Relaxed structures: HfTiInN

In HfTiInN, every Ti atom was replaced by V, Zr or Mo. Each began in the structure of HfTiInN, and the atoms and the lattice relaxed within its symmetry.

HfTiInN (P-3m1), relaxed in rev-vdW-DF2 (VASP):
{"group": "P-3m1", "cell": {"a": 3.164, "c": 14.33}, "sites": [["Hf", "2d", "1/3", "2/3", 0.0889], ["In", "2d", "1/3", "2/3", 0.7375], ["N", "1a", 0, 0, 0], ["N", "1b", 0, 0, 0.5], ["Ti", "2d", "1/3", "2/3", 0.4263]]}

HfTiInN (P-3m1), relaxed in mBEEF (VASP):
{"group": "P-3m1", "cell": {"a": 3.141, "c": 14.328}, "sites": [["Hf", "2d", "1/3", "2/3", 0.0883], ["In", "2d", "1/3", "2/3", 0.7384], ["N", "1a", 0, 0, 0], ["N", "1b", 0, 0, 0.5], ["Ti", "2d", "1/3", "2/3", 0.4251]]}

HfTiInN (P-3m1), relaxed in r2SCAN+D3(BJ)-ATM (our DFT code):
{"group": "P-3m1", "cell": {"a": 3.154, "c": 14.341}, "sites": [["Hf", "2d", "1/3", "2/3", 0.0892], ["In", "2d", "1/3", "2/3", 0.7376], ["N", "1a", 0, 0, 0], ["N", "1b", 0, 0, 0.5], ["Ti", "2d", "1/3", "2/3", 0.426]]}

HfVInN (P-3m1), relaxed in PBEsol (our DFT code):
{"group": "P-3m1", "cell": {"a": 3.145, "c": 13.745}, "sites": [["Hf", "2d", "1/3", "2/3", 0.0922], ["In", "2d", "1/3", "2/3", 0.7281], ["N", "1a", 0, 0, 0], ["N", "1b", 0, 0, 0.5], ["V", "2d", "1/3", "2/3", 0.4367]]}

HfVInN (P-3m1), relaxed in mBEEF (VASP):
{"group": "P-3m1", "cell": {"a": 3.153, "c": 13.74}, "sites": [["Hf", "2d", "1/3", "2/3", 0.0916], ["In", "2d", "1/3", "2/3", 0.7287], ["N", "1a", 0, 0, 0], ["N", "1b", 0, 0, 0.5], ["V", "2d", "1/3", "2/3", 0.4364]]}

HfVInN (P-3m1), relaxed in r2SCAN+D3(BJ)-ATM (our DFT code):
{"group": "P-3m1", "cell": {"a": 3.164, "c": 13.765}, "sites": [["Hf", "2d", "1/3", "2/3", 0.0926], ["In", "2d", "1/3", "2/3", 0.7278], ["N", "1a", 0, 0, 0], ["N", "1b", 0, 0, 0.5], ["V", "2d", "1/3", "2/3", 0.4374]]}

HfVInN (P-3m1), relaxed in HSE06 (our DFT code):
{"group": "P-3m1", "cell": {"a": 3.168, "c": 13.788}, "sites": [["Hf", "2d", "1/3", "2/3", 0.0923], ["In", "2d", "1/3", "2/3", 0.7268], ["N", "1a", 0, 0, 0], ["N", "1b", 0, 0, 0.5], ["V", "2d", "1/3", "2/3", 0.4393]]}

HfZrInN (P-3m1), relaxed in PBEsol (our DFT code):
{"group": "P-3m1", "cell": {"a": 3.239, "c": 14.723}, "sites": [["Hf", "2d", "1/3", "2/3", 0.0831], ["In", "2d", "1/3", "2/3", 0.7519], ["N", "1a", 0, 0, 0], ["N", "1b", 0, 0, 0.5], ["Zr", "2d", "1/3", "2/3", 0.415]]}

HfZrInN (P-3m1), relaxed in rev-vdW-DF2 (VASP):
{"group": "P-3m1", "cell": {"a": 3.258, "c": 14.785}, "sites": [["Hf", "2d", "1/3", "2/3", 0.083], ["In", "2d", "1/3", "2/3", 0.7522], ["N", "1a", 0, 0, 0], ["N", "1b", 0, 0, 0.5], ["Zr", "2d", "1/3", "2/3", 0.4146]]}

HfZrInN (P-3m1), relaxed in mBEEF (VASP):
{"group": "P-3m1", "cell": {"a": 3.247, "c": 14.733}, "sites": [["Hf", "2d", "1/3", "2/3", 0.082], ["In", "2d", "1/3", "2/3", 0.7533], ["N", "1a", 0, 0, 0], ["N", "1b", 0, 0, 0.5], ["Zr", "2d", "1/3", "2/3", 0.4143]]}

HfZrInN (P-3m1), relaxed in r2SCAN+D3(BJ)-ATM (our DFT code):
{"group": "P-3m1", "cell": {"a": 3.256, "c": 14.779}, "sites": [["Hf", "2d", "1/3", "2/3", 0.0832], ["In", "2d", "1/3", "2/3", 0.7522], ["N", "1a", 0, 0, 0], ["N", "1b", 0, 0, 0.5], ["Zr", "2d", "1/3", "2/3", 0.4144]]}

HfZrInN (P-3m1), relaxed in HSE06 (our DFT code):
{"group": "P-3m1", "cell": {"a": 3.26, "c": 14.814}, "sites": [["Hf", "2d", "1/3", "2/3", 0.0827], ["In", "2d", "1/3", "2/3", 0.7516], ["N", "1a", 0, 0, 0], ["N", "1b", 0, 0, 0.5], ["Zr", "2d", "1/3", "2/3", 0.4157]]}

HfMoInN (P-3m1), relaxed in PBEsol (our DFT code):
{"group": "P-3m1", "cell": {"a": 3.197, "c": 13.943}, "sites": [["Hf", "2d", "1/3", "2/3", 0.0892], ["In", "2d", "1/3", "2/3", 0.735], ["Mo", "2d", "1/3", "2/3", 0.4285], ["N", "1a", 0, 0, 0], ["N", "1b", 0, 0, 0.5]]}

HfMoInN (P-3m1), relaxed in mBEEF (VASP):
{"group": "P-3m1", "cell": {"a": 3.211, "c": 13.891}, "sites": [["Hf", "2d", "1/3", "2/3", 0.0883], ["In", "2d", "1/3", "2/3", 0.7357], ["Mo", "2d", "1/3", "2/3", 0.43], ["N", "1a", 0, 0, 0], ["N", "1b", 0, 0, 0.5]]}

HfMoInN (P-3m1), relaxed in r2SCAN+D3(BJ)-ATM (our DFT code):
{"group": "P-3m1", "cell": {"a": 3.222, "c": 13.937}, "sites": [["Hf", "2d", "1/3", "2/3", 0.0894], ["In", "2d", "1/3", "2/3", 0.7348], ["Mo", "2d", "1/3", "2/3", 0.4295], ["N", "1a", 0, 0, 0], ["N", "1b", 0, 0, 0.5]]}

HfMoInN (P-3m1), relaxed in HSE06 (our DFT code):
{"group": "P-3m1", "cell": {"a": 3.237, "c": 13.921}, "sites": [["Hf", "2d", "1/3", "2/3", 0.0891], ["In", "2d", "1/3", "2/3", 0.7341], ["Mo", "2d", "1/3", "2/3", 0.433], ["N", "1a", 0, 0, 0], ["N", "1b", 0, 0, 0.5]]}

HfVInN (P-3m1), held on the lattice of HfTiInN, relaxed in r2SCAN (our DFT code):
{"group": "P-3m1", "cell": {"a": 3.163, "c": 14.389}, "sites": [["Hf", "2d", "1/3", "2/3", 0.0908], ["In", "2d", "1/3", "2/3", 0.7285], ["N", "1a", 0, 0, 0], ["N", "1b", 0, 0, 0.5], ["V", "2d", "1/3", "2/3", 0.4387]]}

HfVInN (P-3m1), held on the lattice of HfTiInN, relaxed in PBEsol (our DFT code):
{"group": "P-3m1", "cell": {"a": 3.145, "c": 14.267}, "sites": [["Hf", "2d", "1/3", "2/3", 0.0906], ["In", "2d", "1/3", "2/3", 0.7287], ["N", "1a", 0, 0, 0], ["N", "1b", 0, 0, 0.5], ["V", "2d", "1/3", "2/3", 0.4375]]}

HfVInN (P-3m1), held on the lattice of HfTiInN, relaxed in mBEEF (VASP):
{"group": "P-3m1", "cell": {"a": 3.141, "c": 14.33}, "sites": [["Hf", "2d", "1/3", "2/3", 0.09], ["In", "2d", "1/3", "2/3", 0.7295], ["N", "1a", 0, 0, 0], ["N", "1b", 0, 0, 0.5], ["V", "2d", "1/3", "2/3", 0.4369]]}

HfVInN (P-3m1), held on the lattice of HfTiInN, relaxed in r2SCAN+D3(BJ)-ATM (our DFT code):
{"group": "P-3m1", "cell": {"a": 3.154, "c": 14.342}, "sites": [["Hf", "2d", "1/3", "2/3", 0.0911], ["In", "2d", "1/3", "2/3", 0.7284], ["N", "1a", 0, 0, 0], ["N", "1b", 0, 0, 0.5], ["V", "2d", "1/3", "2/3", 0.4383]]}

HfVInN (P-3m1), held on the lattice of HfTiInN, relaxed in HSE06 (our DFT code):
{"group": "P-3m1", "cell": {"a": 3.16, "c": 14.368}, "sites": [["Hf", "2d", "1/3", "2/3", 0.0906], ["In", "2d", "1/3", "2/3", 0.7273], ["N", "1a", 0, 0, 0], ["N", "1b", 0, 0, 0.5], ["V", "2d", "1/3", "2/3", 0.4407]]}
